Relaxed structures from a DFT study of I on S's site in free-standing monolayer 1T-SnS2

They can include metastable forms and reference structures, such as a clean host or a free molecule. Learned potentials proposed many of the starting structures, and made any amorphous part.

A slab (IS71Sn36, charge -2, net moment 1 μB), relaxed in r2SCAN+rVV10:
108
Lattice="21.931 0 0 -10.9655 18.9928 0 0 0 19" pbc="T T F"
S 5.459 1.046 7.719
S 16.472 1.046 7.719
S 9.151 1.05 7.684
S 12.779 1.05 7.683
S 3.685 4.229 7.693
S 7.321 4.228 7.683
S 10.965 4.214 7.676
S 14.61 4.229 7.684
S 18.245 4.229 7.694
S -1.801 7.374 7.711
S 1.8 7.374 7.71
S 5.501 7.394 7.679
S 9.13 7.388 7.675
S 12.802 7.389 7.676
S 16.429 7.394 7.681
S -0.001 10.543 7.685
S 7.309 10.549 7.676
S 14.622 10.55 7.678
S -3.652 10.557 7.683
S 3.651 10.557 7.681
S 10.966 10.562 7.68
S -5.466 13.719 7.684
S -1.836 13.714 7.681
S 1.834 13.714 7.68
S 5.465 13.719 7.682
S 9.148 13.719 7.692
S 12.783 13.719 7.693
S 10.966 16.843 7.714
S -7.309 16.902 7.72
S -3.653 16.872 7.687
S -0.001 16.886 7.681
S 3.652 16.872 7.685
S 7.309 16.902 7.718
S 1.852 1.084 7.813
S 20.078 1.084 7.813
S -0.001 4.196 7.826
Sn 10.965 6.334 9.147
Sn 5.486 9.504 9.149
Sn 9.139 9.5 9.148
Sn 12.791 9.5 9.149
Sn -3.654 12.662 9.15
Sn 0 12.66 9.15
Sn 3.653 12.662 9.148
Sn 1.826 15.826 9.15
Sn 1.946 3.22 9.199
Sn 5.522 3.164 9.174
Sn 9.148 3.163 9.152
Sn 12.783 3.164 9.153
Sn 16.408 3.164 9.174
Sn 19.985 3.22 9.2
Sn 0 6.343 9.222
Sn 7.319 6.336 9.15
Sn 14.611 6.336 9.151
Sn 3.675 6.357 9.168
Sn 18.256 6.357 9.169
Sn -5.487 9.504 9.151
Sn -1.829 9.499 9.16
Sn 1.828 9.499 9.159
Sn -7.306 12.659 9.154
Sn 7.305 12.659 9.152
Sn 10.965 12.661 9.16
Sn -9.121 15.807 9.188
Sn -5.477 15.825 9.164
Sn -1.827 15.826 9.151
Sn 5.477 15.825 9.163
Sn 9.12 15.807 9.187
Sn 10.965 18.881 9.237
Sn -7.295 18.982 9.23
Sn -3.648 18.989 9.164
Sn 0 18.989 9.15
Sn 3.647 18.989 9.163
Sn 7.294 18.982 9.23
S 7.34 2.125 10.64
S 10.965 2.101 10.623
S 14.591 2.124 10.64
S 5.519 5.289 10.63
S 9.135 5.282 10.618
S 12.796 5.282 10.618
S 16.411 5.288 10.631
S 7.316 8.439 10.616
S 10.965 8.448 10.616
S 14.614 8.439 10.618
S -3.671 8.461 10.633
S 3.671 8.461 10.631
S -5.467 11.605 10.623
S -1.839 11.612 10.623
S 1.839 11.612 10.622
S 5.466 11.605 10.621
S 9.148 11.599 10.622
S 12.781 11.599 10.623
S 10.965 14.745 10.643
S -7.298 14.752 10.64
S -3.646 14.758 10.625
S 0 14.774 10.621
S 3.646 14.758 10.623
S 7.297 14.752 10.639
S -1.806 17.934 10.626
S 1.805 17.934 10.625
S 3.731 2.114 10.686
S 18.199 2.112 10.686
S -1.853 5.332 10.681
S 1.853 5.332 10.68
S 0 8.454 10.652
S -9.047 17.859 10.712
S -5.466 17.927 10.658
S 5.465 17.926 10.657
S 9.045 17.859 10.711
I -0.001 2.159 11.325

A slab (IS71Sn36, charge -2, net moment 3 μB), relaxed in r2SCAN+rVV10:
108
Lattice="21.931 0 0 -10.9655 18.9928 0 0 0 19" pbc="T T F"
S 5.471 1.051 7.717
S 9.136 1.053 7.691
S 12.797 1.054 7.694
S 16.46 1.053 7.723
S 3.684 4.238 7.697
S 7.32 4.217 7.686
S 10.967 4.219 7.687
S 14.612 4.218 7.693
S 18.245 4.238 7.704
S -1.82 7.378 7.723
S 1.817 7.378 7.719
S 5.484 7.395 7.685
S 9.144 7.389 7.681
S 12.789 7.389 7.686
S 16.446 7.395 7.693
S -3.652 10.549 7.694
S 10.966 10.545 7.682
S -0.001 10.552 7.699
S 3.651 10.55 7.689
S 7.309 10.552 7.682
S 14.623 10.552 7.687
S -5.482 13.72 7.692
S -1.824 13.719 7.693
S 1.822 13.72 7.692
S 5.482 13.722 7.689
S 9.131 13.712 7.685
S 12.801 13.711 7.686
S 10.965 16.849 7.697
S -7.313 16.895 7.717
S -3.654 16.882 7.697
S 0 16.878 7.693
S 3.654 16.883 7.699
S 7.312 16.896 7.719
S 1.797 1.073 7.823
S 20.133 1.074 7.826
S -0.001 4.186 7.826
Sn 10.965 -0.002 9.162
Sn 1.943 3.232 9.206
Sn 5.521 3.168 9.174
Sn 9.147 3.165 9.159
Sn 12.783 3.165 9.164
Sn 16.41 3.168 9.183
Sn 19.988 3.232 9.211
Sn 0 6.347 9.23
Sn 7.32 6.337 9.156
Sn 10.965 6.332 9.158
Sn 14.611 6.337 9.165
Sn 3.676 6.363 9.175
Sn 18.255 6.363 9.183
Sn -5.487 9.505 9.164
Sn -1.828 9.503 9.174
Sn 1.828 9.502 9.17
Sn 5.487 9.505 9.156
Sn 9.139 9.496 9.154
Sn 12.792 9.496 9.158
Sn -7.305 12.654 9.16
Sn -3.654 12.663 9.162
Sn 0 12.663 9.164
Sn 3.653 12.663 9.158
Sn 7.305 12.654 9.156
Sn 10.965 12.651 9.157
Sn -5.478 15.824 9.17
Sn -1.826 15.827 9.164
Sn 1.826 15.827 9.164
Sn 5.478 15.824 9.17
Sn 9.12 15.794 9.175
Sn 12.81 15.793 9.175
Sn 10.965 18.86 9.206
Sn -7.296 18.985 9.226
Sn -3.65 18.991 9.169
Sn 3.65 18.991 9.174
Sn 7.296 18.985 9.23
S 7.332 2.116 10.641
S 10.964 2.112 10.634
S 14.597 2.115 10.647
S 5.5 5.286 10.634
S 9.146 5.278 10.628
S 12.782 5.278 10.632
S 16.431 5.286 10.643
S 7.316 8.449 10.625
S 10.964 8.442 10.625
S -3.671 8.46 10.647
S 3.672 8.459 10.64
S 14.614 8.45 10.632
S -5.485 11.607 10.635
S -1.826 11.613 10.638
S 1.827 11.612 10.636
S 5.484 11.606 10.629
S 9.134 11.598 10.625
S 12.796 11.599 10.628
S 7.303 14.749 10.64
S -7.304 14.751 10.641
S -3.65 14.772 10.637
S 0 14.772 10.634
S 3.65 14.77 10.636
S 10.965 14.752 10.634
S -1.825 17.934 10.637
S 1.823 17.933 10.638
S 3.727 2.12 10.687
S 18.205 2.119 10.693
S -1.87 5.333 10.694
S 1.873 5.333 10.689
S 0.001 8.466 10.665
S -9.11 17.871 10.687
S -5.463 17.926 10.662
S 5.462 17.925 10.665
S 9.111 17.871 10.689
I 0.002 2.11 11.319

A slab (IS71Sn36, charge -2, net moment 1 μB), relaxed in HSE06:
108
Lattice="21.9573 0 0 -10.9787 19.0156 0 0 0 19" pbc="T T F"
S 9.152 1.054 7.64
S -5.486 13.732 7.64
S -1.839 13.742 7.639
S 1.833 13.731 7.642
S -3.659 16.902 7.637
S -0.012 16.906 7.638
S 12.798 1.048 7.656
S 16.468 1.043 7.71
S 5.466 1.054 7.663
S 7.337 4.237 7.653
S 10.991 4.223 7.661
S 14.647 4.221 7.713
S 3.71 4.253 7.678
S -1.818 7.401 7.711
S 1.823 7.415 7.716
S 5.508 7.405 7.668
S 9.156 7.395 7.664
S 12.83 7.382 7.68
S 16.476 7.389 7.713
S -3.657 10.577 7.657
S 0.001 10.575 7.657
S 3.661 10.577 7.662
S 7.329 10.558 7.663
S 10.983 10.558 7.664
S 14.647 10.554 7.661
S 5.479 13.726 7.662
S 9.15 13.712 7.668
S 12.807 13.713 7.653
S 10.98 16.844 7.676
S -7.328 16.924 7.663
S 3.651 16.896 7.656
S 7.298 16.898 7.715
S 20.123 0.896 7.765
S 1.785 1.083 7.807
S 0.137 4.31 7.767
S 18.224 4.268 7.752
Sn 7.314 0.002 9.093
Sn 10.976 -0.001 9.093
Sn 5.523 3.179 9.115
Sn 9.159 3.167 9.103
Sn 12.807 3.163 9.124
Sn 7.331 6.345 9.118
Sn 10.991 6.335 9.124
Sn 3.676 6.382 9.148
Sn -5.485 9.512 9.124
Sn -1.828 9.513 9.127
Sn 1.833 9.526 9.125
Sn 5.495 9.518 9.122
Sn 9.155 9.504 9.119
Sn 12.818 9.499 9.124
Sn -7.312 12.669 9.103
Sn -3.66 12.679 9.093
Sn -0.003 12.681 9.094
Sn 3.655 12.679 9.105
Sn 7.313 12.667 9.122
Sn 10.979 12.663 9.118
Sn -5.493 15.849 9.093
Sn -1.834 15.849 9.087
Sn 1.825 15.846 9.093
Sn 5.475 15.834 9.124
Sn 9.12 15.81 9.147
Sn 12.817 15.812 9.115
Sn 3.656 19.011 9.126
Sn 3.653 0.003 9.151
Sn 16.464 3.153 9.204
Sn 1.923 3.273 9.161
Sn 14.653 6.33 9.161
Sn -3.648 6.35 9.204
Sn -0.007 6.361 9.217
Sn 10.935 18.883 9.159
Sn 7.296 19.011 9.215
Sn 20.066 3.204 9.311
S -3.658 14.792 10.543
S -0.015 14.799 10.545
S -1.831 17.956 10.542
S 3.735 2.127 10.593
S 7.333 2.117 10.558
S 10.961 2.1 10.559
S 14.57 2.104 10.596
S 5.529 5.3 10.576
S 9.149 5.283 10.565
S 12.795 5.285 10.589
S 16.437 5.3 10.646
S -3.686 8.515 10.597
S 0.029 8.516 10.603
S 3.688 8.488 10.594
S 7.337 8.452 10.57
S 10.975 8.454 10.573
S 14.629 8.461 10.589
S -5.487 11.642 10.56
S 1.838 11.646 10.562
S 5.479 11.626 10.573
S 9.157 11.605 10.57
S 12.807 11.619 10.565
S -1.839 11.651 10.558
S 7.301 14.747 10.593
S 10.983 14.747 10.575
S -7.315 14.776 10.558
S 3.642 14.77 10.561
S -9.124 17.887 10.593
S 5.447 17.902 10.601
S -5.49 17.959 10.567
S 1.799 17.952 10.558
S 18.056 1.976 10.748
S 1.897 5.356 10.657
S -1.833 5.559 10.749
S 9.118 17.864 10.655
I 0.217 1.989 11.363

A slab (IS71Sn36, charge +1), relaxed in HSE06:
108
Lattice="21.9573 0 0 -10.9787 19.0156 0 0 0 19" pbc="T T F"
S 9.145 1.053 7.722
S 12.813 1.054 7.722
S 3.688 4.241 7.719
S 7.328 4.225 7.712
S 10.98 4.224 7.708
S 14.631 4.225 7.713
S 18.273 4.24 7.722
S 5.494 7.402 7.712
S 9.151 7.395 7.703
S 12.808 7.395 7.704
S 16.465 7.402 7.713
S -3.654 10.561 7.723
S 0 10.557 7.734
S 3.655 10.562 7.722
S 7.319 10.564 7.707
S 10.98 10.562 7.703
S 14.64 10.564 7.708
S -5.488 13.738 7.722
S -1.828 13.734 7.726
S 1.829 13.734 7.726
S 5.489 13.739 7.721
S 9.145 13.726 7.712
S 12.814 13.726 7.712
S -3.665 16.906 7.734
S 0 16.901 7.726
S 3.666 16.906 7.733
S 10.979 16.871 7.719
S 5.469 1.054 7.752
S 16.491 1.054 7.753
S -1.817 7.377 7.754
S 1.818 7.377 7.752
S -7.327 16.922 7.751
S 7.329 16.922 7.752
S 1.772 1.09 7.881
S 20.186 1.091 7.884
S -0.001 4.157 7.883
Sn 1.96 3.244 9.212
Sn 5.538 3.175 9.181
Sn 9.162 3.169 9.166
Sn 12.795 3.169 9.166
Sn 16.419 3.175 9.182
Sn 19.996 3.245 9.219
Sn 7.335 6.347 9.161
Sn 10.98 6.34 9.158
Sn 14.624 6.347 9.163
Sn 0.002 6.364 9.239
Sn 3.691 6.378 9.182
Sn 18.268 6.378 9.182
Sn -5.496 9.519 9.167
Sn -1.831 9.519 9.184
Sn 1.833 9.519 9.184
Sn 5.497 9.519 9.165
Sn 9.152 9.506 9.157
Sn 12.807 9.506 9.158
Sn -7.312 12.665 9.166
Sn -3.656 12.678 9.173
Sn 0.001 12.681 9.18
Sn 3.657 12.678 9.172
Sn 7.314 12.665 9.165
Sn 10.98 12.659 9.161
Sn -5.479 15.838 9.184
Sn -1.826 15.844 9.18
Sn 1.827 15.844 9.179
Sn 5.481 15.838 9.183
Sn 9.131 15.8 9.181
Sn 12.828 15.801 9.18
Sn 10.979 18.866 9.213
Sn -7.296 19.002 9.237
Sn -3.647 19.011 9.184
Sn 0.001 19.012 9.173
Sn 3.649 19.011 9.183
Sn 7.298 19.001 9.239
S 7.338 2.113 10.632
S 10.979 2.112 10.621
S 14.62 2.112 10.633
S 5.505 5.29 10.619
S 9.154 5.284 10.612
S 12.805 5.283 10.613
S 16.455 5.29 10.62
S -3.668 8.467 10.633
S 3.67 8.467 10.632
S 7.323 8.454 10.611
S 10.979 8.451 10.608
S 14.635 8.454 10.613
S -5.489 11.621 10.621
S -1.83 11.624 10.631
S 1.832 11.624 10.631
S 5.49 11.62 10.62
S 9.149 11.616 10.611
S 12.81 11.616 10.612
S -7.31 14.774 10.631
S -3.656 14.787 10.631
S 0.001 14.79 10.632
S 3.657 14.787 10.63
S 7.31 14.773 10.631
S 10.979 14.773 10.619
S -1.825 17.958 10.631
S 1.827 17.958 10.631
S 3.702 2.134 10.666
S 18.256 2.133 10.669
S -1.868 5.308 10.669
S 1.871 5.307 10.667
S 0.001 8.467 10.657
S -9.146 17.912 10.666
S 9.148 17.911 10.667
S -5.476 17.951 10.656
S 5.477 17.951 10.657
I 0.003 2.111 11.297

A slab (IS71Sn36, net moment 1 μB), relaxed in HSE06:
108
Lattice="21.9573 0 0 -10.9787 19.0156 0 0 0 19" pbc="T T F"
S 5.473 1.049 7.721
S 12.808 1.048 7.707
S 9.146 1.055 7.701
S 16.476 1.051 7.741
S 7.339 4.229 7.697
S 10.983 4.225 7.701
S 14.642 4.223 7.723
S 18.257 4.249 7.741
S 3.698 4.25 7.701
S -1.821 7.391 7.74
S 1.822 7.388 7.741
S 5.499 7.406 7.702
S 9.157 7.392 7.698
S 12.816 7.391 7.706
S 16.472 7.392 7.723
S -3.653 10.568 7.706
S -0.004 10.568 7.711
S 3.661 10.568 7.706
S 7.32 10.564 7.699
S 10.985 10.558 7.698
S 14.641 10.561 7.701
S -5.49 13.737 7.701
S -1.831 13.735 7.703
S 1.828 13.735 7.703
S 5.487 13.731 7.706
S 9.145 13.72 7.702
S 12.815 13.715 7.697
S -7.32 16.92 7.721
S -3.666 16.907 7.707
S -0.002 16.903 7.703
S 3.654 16.904 7.712
S 7.321 16.912 7.741
S 10.976 16.858 7.701
S 20.166 1.005 7.831
S 1.778 1.086 7.848
S 0.063 4.218 7.831
Sn 7.324 -0.001 9.156
Sn 5.531 3.178 9.158
Sn 9.163 3.169 9.151
Sn 12.803 3.166 9.161
Sn 16.44 3.165 9.198
Sn 1.945 3.258 9.18
Sn 7.335 6.346 9.152
Sn 10.986 6.338 9.156
Sn 14.638 6.339 9.173
Sn -3.67 6.365 9.198
Sn -0.002 6.359 9.227
Sn 3.687 6.38 9.171
Sn -5.489 9.514 9.16
Sn -1.829 9.515 9.167
Sn 1.832 9.519 9.167
Sn 5.497 9.519 9.156
Sn 9.154 9.505 9.152
Sn 12.813 9.502 9.156
Sn -7.312 12.665 9.15
Sn -3.657 12.678 9.151
Sn 0 12.68 9.155
Sn 3.657 12.678 9.154
Sn 7.313 12.665 9.156
Sn 10.98 12.66 9.152
Sn -5.486 15.842 9.156
Sn -1.829 15.846 9.154
Sn 1.827 15.845 9.155
Sn 5.481 15.838 9.167
Sn 9.127 15.802 9.171
Sn 12.822 15.806 9.158
Sn 10.96 18.872 9.181
Sn -7.308 19.009 9.203
Sn 0.001 19.013 9.152
Sn 3.654 19.011 9.168
Sn 7.3 19.007 9.228
Sn 20.025 3.228 9.251
S 3.702 2.134 10.635
S 7.337 2.113 10.608
S 10.969 2.108 10.607
S 14.607 2.105 10.627
S 5.514 5.298 10.606
S 9.155 5.282 10.602
S 12.801 5.286 10.614
S 16.452 5.291 10.637
S 10.982 8.45 10.603
S -3.669 8.482 10.626
S 0.009 8.48 10.639
S 3.683 8.473 10.622
S 7.326 8.453 10.603
S 14.631 8.456 10.614
S -5.49 11.631 10.607
S -1.83 11.632 10.61
S 1.834 11.633 10.611
S 5.49 11.62 10.608
S 9.151 11.613 10.603
S 12.812 11.615 10.602
S -7.31 14.774 10.608
S -3.661 14.79 10.605
S -0.001 14.791 10.606
S 3.65 14.78 10.611
S 7.312 14.759 10.622
S 10.977 14.761 10.607
S -9.145 17.912 10.635
S 5.469 17.937 10.639
S -5.48 17.954 10.625
S -1.831 17.96 10.605
S 1.82 17.953 10.61
S 18.181 2.071 10.7
S 1.888 5.319 10.657
S -1.852 5.405 10.7
S 9.146 17.89 10.657
I 0.083 2.065 11.303

A slab (IS71Sn36, net moment 1 μB), relaxed in HSE06:
108
Lattice="21.9573 0 0 -10.9787 19.0156 0 0 0 19" pbc="T T F"
S 5.485 1.052 7.747
S 9.151 1.05 7.712
S 12.812 1.057 7.701
S 16.485 1.051 7.715
S 7.317 4.224 7.731
S 10.974 4.226 7.704
S 14.62 4.231 7.696
S 3.705 4.251 7.75
S 18.261 4.254 7.699
S -1.82 7.392 7.746
S 1.824 7.393 7.747
S 5.487 7.393 7.731
S 9.143 7.391 7.712
S 12.802 7.395 7.701
S 16.461 7.408 7.705
S -3.658 10.569 7.713
S 0.005 10.569 7.718
S 3.655 10.568 7.711
S 7.318 10.56 7.704
S 10.975 10.558 7.701
S 14.639 10.565 7.703
S -5.484 13.731 7.713
S -1.826 13.735 7.71
S 1.832 13.736 7.706
S 5.491 13.736 7.7
S 9.145 13.715 7.694
S 12.817 13.72 7.704
S -7.316 16.912 7.745
S -3.652 16.905 7.718
S 0.003 16.903 7.707
S 3.667 16.907 7.704
S 7.323 16.92 7.715
S 10.984 16.858 7.698
S 1.798 1.003 7.83
S 20.182 1.087 7.842
S -0.062 4.224 7.831
Sn 7.315 12.666 9.15
Sn 10.98 -0.001 9.155
Sn 14.636 0 9.152
Sn 5.519 3.165 9.207
Sn 9.156 3.167 9.166
Sn 12.797 3.171 9.151
Sn 16.429 3.179 9.153
Sn 20.016 3.259 9.177
Sn 7.321 6.339 9.181
Sn 10.973 6.339 9.16
Sn 14.625 6.347 9.154
Sn -3.684 6.381 9.173
Sn 0.004 6.36 9.233
Sn 3.671 6.366 9.207
Sn -5.494 9.52 9.161
Sn -1.83 9.52 9.173
Sn 1.831 9.516 9.174
Sn 5.491 9.515 9.166
Sn 9.146 9.503 9.159
Sn 12.806 9.506 9.155
Sn -7.311 12.666 9.16
Sn -3.655 12.679 9.161
Sn 0.002 12.681 9.162
Sn 3.66 12.679 9.154
Sn 10.98 12.661 9.152
Sn -9.124 15.803 9.172
Sn -5.478 15.839 9.173
Sn -1.825 15.846 9.162
Sn 1.831 15.847 9.155
Sn 5.488 15.843 9.152
Sn 9.138 15.807 9.152
Sn 11.001 18.874 9.177
Sn -7.298 19.008 9.232
Sn -3.651 19.012 9.174
Sn 7.312 19.011 9.195
Sn 1.932 3.228 9.257
S 7.355 2.106 10.633
S 10.992 2.109 10.61
S 14.624 2.113 10.605
S 18.257 2.134 10.629
S 5.508 5.293 10.646
S 9.16 5.287 10.62
S 12.806 5.282 10.604
S 16.446 5.296 10.606
S -3.681 8.473 10.627
S -0.008 8.481 10.645
S 3.672 8.485 10.633
S 7.329 8.459 10.619
S 10.979 8.451 10.607
S 14.633 8.454 10.606
S -5.488 11.621 10.614
S -1.831 11.634 10.618
S 1.833 11.634 10.615
S 5.493 11.634 10.609
S 9.148 11.618 10.603
S 12.808 11.615 10.605
S -7.311 14.76 10.626
S -3.649 14.782 10.618
S 0.005 14.793 10.611
S 3.665 14.793 10.605
S 7.313 14.777 10.604
S 10.98 14.763 10.604
S -5.467 17.937 10.645
S 9.148 17.912 10.628
S -1.817 17.955 10.616
S 1.835 17.962 10.605
S 5.484 17.956 10.619
S 3.782 2.068 10.708
S -1.888 5.318 10.658
S 1.853 5.41 10.708
S -9.146 17.89 10.658
I -0.09 2.06 11.306

A slab (IS71Sn36, charge -1), relaxed in HSE06:
108
Lattice="21.9573 0 0 -10.9787 19.0156 0 0 0 19" pbc="T T F"
S 5.472 1.049 7.672
S 12.801 1.047 7.669
S 16.462 1.049 7.719
S 9.142 1.059 7.653
S 7.345 4.235 7.66
S 10.985 4.228 7.673
S 14.649 4.221 7.727
S 3.706 4.257 7.683
S -1.825 7.404 7.721
S 1.828 7.408 7.725
S 5.5 7.408 7.676
S 9.161 7.392 7.672
S 12.824 7.386 7.693
S 16.478 7.388 7.726
S -3.655 10.576 7.669
S -0.009 10.579 7.669
S 3.666 10.574 7.67
S 7.322 10.562 7.671
S 10.987 10.554 7.673
S 14.64 10.557 7.672
S -5.495 13.738 7.653
S -1.836 13.741 7.652
S 1.824 13.737 7.654
S 5.484 13.723 7.671
S 9.142 13.715 7.676
S 12.814 13.706 7.66
S 10.977 16.841 7.678
S -7.321 16.921 7.672
S -3.671 16.91 7.653
S -0.01 16.905 7.652
S 3.642 16.904 7.669
S 7.307 16.897 7.723
S 20.141 0.886 7.774
S 1.771 1.092 7.826
S 0.154 4.301 7.777
S 18.214 4.275 7.762
Sn 7.315 0.004 9.103
Sn 10.977 0.001 9.104
Sn 14.635 -0.002 9.136
Sn 5.527 3.183 9.117
Sn 9.161 3.171 9.111
Sn 12.807 3.165 9.136
Sn 7.333 6.347 9.124
Sn 10.992 6.336 9.133
Sn -5.487 9.511 9.136
Sn -1.83 9.512 9.136
Sn 1.833 9.526 9.132
Sn 5.495 9.519 9.127
Sn 9.155 9.504 9.125
Sn 12.817 9.497 9.133
Sn -7.314 12.665 9.111
Sn -3.661 12.679 9.104
Sn -0.004 12.681 9.104
Sn 3.655 12.68 9.112
Sn 7.312 12.666 9.128
Sn 10.979 12.66 9.124
Sn -5.494 15.848 9.103
Sn -1.834 15.849 9.1
Sn 1.825 15.848 9.105
Sn 5.475 15.835 9.132
Sn 12.816 15.805 9.117
Sn 3.654 0.003 9.156
Sn 16.463 3.156 9.216
Sn 1.929 3.277 9.168
Sn 14.653 6.33 9.175
Sn -3.651 6.351 9.216
Sn -0.009 6.363 9.221
Sn 3.68 6.383 9.153
Sn 9.12 15.805 9.152
Sn 10.935 18.871 9.159
Sn 7.295 19.013 9.217
Sn 20.065 3.209 9.313
S 3.723 2.138 10.594
S 7.337 2.112 10.562
S 10.953 2.104 10.569
S 14.574 2.097 10.607
S 5.525 5.305 10.579
S 9.154 5.281 10.571
S 12.788 5.289 10.6
S -3.679 8.516 10.606
S 0.025 8.517 10.609
S 3.696 8.485 10.598
S 7.33 8.456 10.574
S 10.978 8.451 10.579
S 14.622 8.465 10.6
S -5.494 11.647 10.568
S -1.831 11.647 10.565
S 1.834 11.648 10.568
S 5.488 11.621 10.576
S 9.15 11.608 10.574
S 12.812 11.616 10.571
S 7.308 14.741 10.598
S 10.977 14.747 10.578
S -7.309 14.774 10.563
S -3.666 14.797 10.552
S -0.008 14.794 10.553
S 3.638 14.773 10.568
S -9.14 17.893 10.592
S 1.807 17.948 10.566
S 5.447 17.905 10.608
S -5.484 17.956 10.572
S -1.84 17.961 10.552
S 1.911 5.34 10.656
S 16.44 5.299 10.658
S 9.141 17.862 10.653
S 18.061 1.978 10.752
S -1.833 5.555 10.753
I 0.226 1.987 11.348

A slab (IS71Sn36, charge +1), relaxed in rev-vdW-DF2:
108
Lattice="22.0974 0 0 -11.0487 19.1369 0 0 0 19" pbc="T T F"
S 5.503 1.058 7.721
S 9.203 1.059 7.692
S 12.894 1.059 7.692
S 16.595 1.059 7.72
S 3.707 4.265 7.687
S 7.375 4.251 7.679
S 11.049 4.251 7.676
S 14.723 4.251 7.678
S 18.39 4.266 7.685
S -1.828 7.425 7.717
S 1.828 7.425 7.717
S 5.528 7.45 7.677
S 9.209 7.443 7.671
S 12.888 7.443 7.671
S 16.569 7.45 7.678
S -3.678 10.629 7.69
S 0 10.625 7.702
S 3.679 10.63 7.69
S 7.365 10.633 7.676
S 11.049 10.63 7.672
S 14.732 10.632 7.676
S -5.524 13.826 7.692
S -1.84 13.822 7.696
S 1.84 13.822 7.696
S 5.525 13.826 7.692
S 9.202 13.814 7.681
S 12.895 13.814 7.681
S -7.374 17.03 7.721
S -3.688 17.013 7.705
S 0 17.008 7.697
S 3.688 17.013 7.704
S 7.373 17.03 7.721
S 11.049 16.982 7.689
S 1.785 1.095 7.845
S 20.313 1.095 7.844
S 0.001 4.186 7.843
Sn 5.572 3.195 9.181
Sn 9.22 3.19 9.169
Sn 12.877 3.19 9.168
Sn 16.524 3.195 9.18
Sn 1.968 3.262 9.215
Sn 20.128 3.262 9.211
Sn 0.001 6.405 9.238
Sn 3.713 6.417 9.178
Sn 7.381 6.387 9.162
Sn 11.049 6.381 9.16
Sn 14.717 6.387 9.162
Sn 18.386 6.417 9.178
Sn -5.531 9.579 9.168
Sn -1.844 9.58 9.186
Sn 1.844 9.58 9.186
Sn 5.531 9.579 9.167
Sn 9.209 9.567 9.16
Sn 12.888 9.567 9.161
Sn -7.36 12.746 9.17
Sn 7.36 12.746 9.17
Sn 11.049 12.74 9.165
Sn -3.68 12.759 9.177
Sn 0 12.762 9.184
Sn 3.68 12.759 9.177
Sn -5.515 15.939 9.189
Sn -1.838 15.945 9.186
Sn 1.838 15.945 9.186
Sn 5.515 15.939 9.189
Sn 9.188 15.902 9.183
Sn 12.909 15.902 9.183
Sn 11.049 18.99 9.216
Sn -7.342 19.123 9.242
Sn -3.671 19.132 9.19
Sn 0 19.133 9.178
Sn 3.671 19.132 9.188
Sn 7.342 19.123 9.241
S 9.211 5.318 10.648
S 12.887 5.317 10.648
S 7.368 8.507 10.648
S 11.048 8.505 10.644
S 14.728 8.507 10.648
S 9.207 11.69 10.65
S 12.89 11.69 10.65
S 3.726 2.149 10.704
S 7.383 2.127 10.669
S 11.049 2.127 10.659
S 14.715 2.126 10.668
S 18.373 2.149 10.702
S -1.882 5.34 10.7
S 1.881 5.342 10.701
S 5.538 5.324 10.653
S 16.56 5.323 10.653
S -3.691 8.519 10.667
S 0 8.521 10.693
S 3.691 8.519 10.667
S -5.524 11.693 10.659
S -1.842 11.697 10.669
S 1.843 11.697 10.669
S 5.525 11.693 10.659
S -7.358 14.868 10.67
S -3.68 14.88 10.671
S 0 14.883 10.672
S 3.68 14.881 10.671
S 7.358 14.869 10.67
S 11.049 14.868 10.656
S -9.205 18.026 10.705
S 9.205 18.026 10.704
S -5.51 18.065 10.697
S -1.838 18.072 10.671
S 1.838 18.072 10.671
S 5.51 18.066 10.696
I 0.001 2.127 11.329
